Computed properties of YScVAsO8 (I-4m2)

This crystal was derived from Y2VAsO8 (I-4m2; itself a constructed crystal) by replacing 50% of the Y by Sc in an ordered pattern.

Method
HSE06: hybrid DFT (VASP), gave the structure
r2SCAN: meta-GGA DFT (VASP), relaxed for itself
LDA+U: plane-wave DFT (VASP; U = 4 eV on V d), relaxed for itself

Computing times, on virtual CPUs of a shared Intel Xeon server
Method | k-points | One run
HSE06 (VASP) | 2×2×2 | 8.8 min on 2 CPUs
r2SCAN (VASP) | 5×5×5 | 4.3 min on 1 CPU
LDA+U (VASP) | 5×5×5 | 3.8 min on 1 CPU
mBEEF (VASP) | 5×5×5 | 3.2 min on 2 CPUs
revTPSS (VASP) | 5×5×5 | 4.9 min on 2 CPUs
B3LYP (VASP) | 3×3×3 | 7.8 min on 8 CPUs
One run is the wall time to compute the 12-atom cell from scratch, at fixed geometry with those k-points, plus any analysis of its bands, orbitals and charges, which differs between methods. Semilocal runs correct the energies, forces and stresses of HSE06 (VASP) for a coarse k-mesh, and a single run's time leaves them out.

The HSE06 k-mesh is coarse, which can put its gap about 0.1 eV off.

Structure
The crystal is tetragonal (I-4m2). Its primitive cell in fractional coordinates:
a, b, c = 5.807, 5.807, 5.807 Å; α, β, γ = 106.46°, 106.46°, 115.67°
O 0.8638 0.682 0.1818
O 0.318 0.4999 0.1818
O 0.5001 0.682 0.8182
O 0.318 0.1362 0.8182
O 0.3878 0.0754 0.3124
O 0.9246 0.2371 0.3124
O 0.7629 0.0754 0.6876
O 0.9246 0.6122 0.6876
V 0.5 0.5 0
As 0.75 0.25 0.5
Sc 0 0 0
Y 0.25 0.75 0.5

Y has 8 O at 2.25 to 2.40 Å; Sc has 8 O at 2.22 to 2.34 Å; V has 4 O at 1.69 Å.

Stability
At 0 K, PBEsol in the program GPAW finds no imaginary vibration at the zone centre. Its HSE06 energy of mixing from Y2VAsO8 and Sc2VAsO8 in the I-4m2 structure is +27 meV/atom.

Properties
Property | HSE06 | r2SCAN | LDA+U
Band gap (eV) | 5.09 | 3.73 | 3.54
Formation energy (eV/atom) | −2.778 | −2.890 | n/a
Volume per atom (Å³) | 12.45 | 12.52 | 12.11
Bulk modulus (GPa) | 144 | 148 | n/a
Harmonic-mean electron mass (m_e) | n/a | 2.309 | 2.356
Harmonic-mean hole mass (m_e) | n/a | n/a | 3.66

In HSE06 the gap is direct; the valence edge is mainly O p; the conduction edge is mainly V d.